Relaxed structures from a DFT study of a free-standing (112) film of 8 cation layers cut from tetragonal (P42/nmc) HfO2; indexed on a 3.6 × 3.6 × 5.2 Å cell, with 3 × (O replaced by 2 F) on each face per 36 Å² cell

They can include metastable forms, forms that only their symmetry keeps from distorting, and reference structures, such as a clean host or a free molecule. Many lattices were held, and may come from another functional. Learned potentials proposed many of the starting structures, and made any amorphous part.

A film (12 F, 16 Hf and 26 O atoms), relaxed in r2SCAN+rVV10:
54
Lattice="5.0421 0 0 0 7.2123 0 0 0 30.7" pbc="T T F"
F 2.423 0.212 6.981
F 2.367 4.017 6.98
F 0.242 0.858 8.642
F 3.558 5.713 8.632
F 0.289 3.311 8.691
Hf 2.178 0.189 8.841
Hf 2.257 4.027 8.848
O 2.866 2.115 9.132
O 1.185 5.674 9.415
Hf 4.57 2.064 10.315
O 3.46 0.136 10.531
O 3.627 4.178 10.678
Hf 4.824 5.874 10.84
F 1.198 3.338 10.864
O 0.908 0.603 11.045
O 3.659 2.092 12.104
O 1.103 5.459 12.343
Hf 2.387 0.513 12.484
Hf 2.566 3.932 12.597
O 3.645 6.006 12.703
O 1.463 2.3 13.144
O 4.023 3.867 13.989
O 1.442 0.036 14.301
Hf 5.017 5.803 14.257
O 3.954 0.695 14.481
Hf 0.14 2.331 14.643
O 1.404 4.32 14.715
O 3.923 5.662 15.984
Hf 2.661 0.436 16.058
O 1.435 2.075 16.221
O 3.967 2.737 16.401
Hf 2.496 4.177 16.443
O 1.5 6.113 16.709
O 3.987 0.468 17.555
O 1.124 3.976 17.999
Hf 0.047 6.047 18.104
Hf 4.912 2.254 18.215
O 3.623 4.527 18.359
O 1.143 0.675 18.596
O 3.433 2.166 19.653
F 3.726 6.646 19.838
Hf 2.306 4.105 19.863
O 1.111 5.803 20.024
O 0.943 2.63 20.168
Hf 2.054 0.703 20.385
O 3.713 4.306 21.285
O 0.352 0.653 21.571
Hf 4.706 2.578 21.86
Hf 4.786 5.953 21.852
F 2.818 6.667 22.011
F 2.77 1.908 22.057
F 1.047 4.264 22.064
F 4.952 2.559 23.72
F 4.908 5.959 23.72

A film (12 F, 16 Hf and 26 O atoms), relaxed in r2SCAN+rVV10:
54
Lattice="5.0421 0 0 0 7.2123 0 0 0 30.5" pbc="T T F"
F 2.606 0.259 7.027
F 2.604 4.012 7.002
F 0.398 0.895 8.638
F 0.492 3.319 8.719
F 3.749 5.738 8.689
Hf 2.338 0.225 8.886
Hf 2.455 4.055 8.866
O 3.044 2.146 9.193
O 1.35 5.692 9.373
Hf 4.761 2.084 10.342
O 3.652 0.162 10.565
O 3.836 4.162 10.723
Hf 5.026 5.895 10.839
F 1.37 3.414 10.901
O 1.131 0.651 10.971
O 1.459 5.622 12.213
O 4.03 2.015 12.265
Hf 2.547 0.427 12.496
Hf 2.715 4.019 12.616
O 3.928 6 12.719
O 1.713 2.31 13.096
O 4.162 3.887 14.064
O 1.295 0.165 14.161
Hf 0.075 2.119 14.235
O 3.804 0.571 14.514
O 1.612 4.443 14.504
Hf 0.032 5.787 14.46
O 1.068 2.062 16.017
Hf 2.47 0.55 16.073
O 3.806 5.655 16.069
O 3.555 2.479 16.326
Hf 2.395 4.174 16.341
O 1.236 6.171 16.428
O 0.855 4.029 17.612
O 3.61 0.349 17.786
Hf 4.82 2.345 17.913
Hf 4.977 5.919 18.05
O 1.053 0.783 18.294
O 3.526 4.298 18.282
O 1.401 5.764 19.586
Hf 2.463 0.478 19.705
O 3.749 2.144 19.713
F 1.224 2.895 19.891
O 3.893 6.223 19.96
Hf 2.826 4.272 20.213
O 1.089 0.722 21.192
O 4.644 4.236 21.218
Hf 0.193 6.136 21.63
Hf 4.842 2.274 21.682
F 3.72 0.526 21.894
F 2.753 2.873 21.871
F 2.103 5.345 21.915
F 0.223 2.453 23.498
F 4.957 6.041 23.49

A film (12 F, 16 Hf and 26 O atoms), relaxed in r2SCAN+rVV10:
54
Lattice="5.0421 0 0 0 7.2123 0 0 0 30.5" pbc="T T F"
F 2.345 0.395 6.977
F 2.369 3.865 7.007
F 4.571 4.487 8.611
F 1.218 2.131 8.665
F 4.467 6.911 8.691
Hf 2.505 0.441 8.84
Hf 2.627 3.82 8.867
O 1.922 5.741 9.17
O 3.622 2.072 9.335
Hf 0.202 5.682 10.309
O 1.31 3.757 10.553
O 1.128 0.55 10.69
Hf 4.969 2.28 10.815
O 3.834 4.246 10.941
F 3.598 7.006 10.877
O 3.459 2.006 12.151
O 0.935 5.645 12.234
Hf 2.415 4.003 12.474
Hf 2.25 0.391 12.585
O 1.014 2.355 12.702
O 3.25 5.886 13.066
O 0.909 0.259 14.135
O 3.701 3.73 14.11
Hf 4.897 5.737 14.184
O 3.466 0.769 14.473
Hf 4.99 2.173 14.484
O 1.204 4.199 14.455
O 1.291 2.114 16.042
Hf 2.547 4.136 16.016
O 4.078 5.533 16.026
Hf 2.637 0.575 16.313
O 3.835 2.576 16.389
O 1.594 6.047 16.372
O 4.284 0.421 17.431
O 1.477 3.95 17.798
Hf 0.242 5.915 17.913
Hf 0.077 2.304 18.027
O 1.557 0.667 18.264
O 4.073 4.302 18.348
O 3.7 2.062 19.558
F 3.937 6.516 19.622
Hf 2.564 4.029 19.684
O 1.364 5.759 19.807
O 1.182 2.551 19.949
Hf 2.289 0.627 20.19
O 3.912 4.236 21.163
O 0.57 0.566 21.331
Hf 4.906 2.488 21.633
Hf 5.027 5.867 21.659
F 1.273 4.179 21.835
F 3.064 6.608 21.806
F 2.963 1.819 21.888
F 0.122 2.446 23.493
F 0.133 5.911 23.523

A film (12 F, 16 Hf and 26 O atoms), relaxed in r2SCAN+rVV10:
54
Lattice="5.0421 0 0 0 7.2123 0 0 0 30.6" pbc="T T F"
F 2.642 4.017 7.024
F 2.634 0.273 7.056
F 0.44 0.898 8.663
F 0.538 3.322 8.741
F 3.788 5.751 8.71
Hf 2.383 0.23 8.917
Hf 2.501 4.063 8.888
O 3.089 2.152 9.22
O 1.389 5.695 9.388
Hf 4.81 2.092 10.36
O 3.703 0.167 10.602
O 3.883 4.173 10.742
F 1.414 3.418 10.923
Hf 0.043 5.902 10.868
O 1.178 0.655 10.993
O 1.545 5.626 12.212
O 4.08 2.055 12.286
Hf 2.601 0.418 12.524
Hf 2.765 4.013 12.635
O 3.995 5.981 12.754
O 1.762 2.297 13.109
O 1.325 0.144 14.165
Hf 0.125 2.151 14.243
O 4.107 3.883 14.182
O 3.824 0.611 14.51
O 1.551 4.382 14.525
Hf 0.038 5.796 14.527
Hf 2.487 0.544 16.073
O 0.972 1.955 16.075
O 3.743 5.73 16.089
O 3.458 2.457 16.419
Hf 2.4 4.19 16.357
O 1.2 6.195 16.435
O 0.763 4.042 17.49
O 3.571 0.359 17.846
Hf 4.802 2.326 17.965
Hf 4.966 5.922 18.076
O 3.486 4.285 18.314
O 0.98 0.714 18.389
O 1.347 5.685 19.607
Hf 2.482 0.438 19.732
F 1.11 2.922 19.677
O 3.683 2.167 19.858
O 3.864 6.172 19.998
Hf 2.757 4.248 20.24
O 1.136 0.645 21.212
O 4.477 4.188 21.381
Hf 0.023 2.277 21.712
Hf 0.141 6.11 21.684
F 3.778 0.589 21.889
F 1.986 3.017 21.859
F 2.084 5.442 21.938
F 4.932 6.068 23.545
F 4.923 2.322 23.576

A film (12 F, 16 Hf and 26 O atoms), relaxed in r2SCAN+rVV10:
54
Lattice="5.0421 0 0 0 7.2123 0 0 0 30.7" pbc="T T F"
F 2.634 0.388 6.979
F 2.585 3.791 6.976
F 1.45 2.083 8.636
F 4.769 4.447 8.639
F 4.725 6.898 8.687
Hf 2.756 0.398 8.847
Hf 2.835 3.773 8.835
O 2.146 5.698 9.129
O 3.826 2.047 9.41
Hf 0.445 5.649 10.317
O 1.554 3.723 10.525
O 1.388 0.546 10.681
Hf 0.192 2.243 10.834
F 3.814 6.917 10.856
O 4.108 4.182 11.04
O 1.346 5.674 12.116
O 3.91 1.821 12.333
Hf 2.63 4.093 12.47
Hf 2.452 0.302 12.604
O 1.357 2.385 12.697
O 3.557 5.876 13.132
O 1.013 0.253 14.019
Hf 5.03 2.192 14.258
O 3.514 3.58 14.289
O 0.995 4.264 14.517
Hf 4.864 5.941 14.647
O 3.616 0.693 14.706
O 1.074 2.043 16.006
Hf 2.329 4.008 16.062
O 3.508 5.667 16.148
Hf 2.511 0.521 16.432
O 1.006 6.314 16.426
O 3.509 2.476 16.708
O 1.118 4.052 17.664
O 3.863 0.296 17.975
Hf 4.987 2.43 18.061
Hf 0.158 5.869 18.285
O 1.376 0.892 18.363
O 3.918 4.296 18.595
O 1.643 5.801 19.718
Hf 2.705 0.523 19.864
O 4.021 2.125 19.913
F 1.476 2.958 20.052
O 4.12 6.279 20.2
Hf 3.075 4.313 20.418
O 1.333 0.752 21.348
O 4.898 4.281 21.44
Hf 0.062 2.312 21.866
Hf 0.419 6.184 21.865
F 2.998 2.912 22.05
F 2.336 5.412 22.098
F 3.998 0.577 22.169
F 0.513 2.481 23.678
F 0.173 6.067 23.724
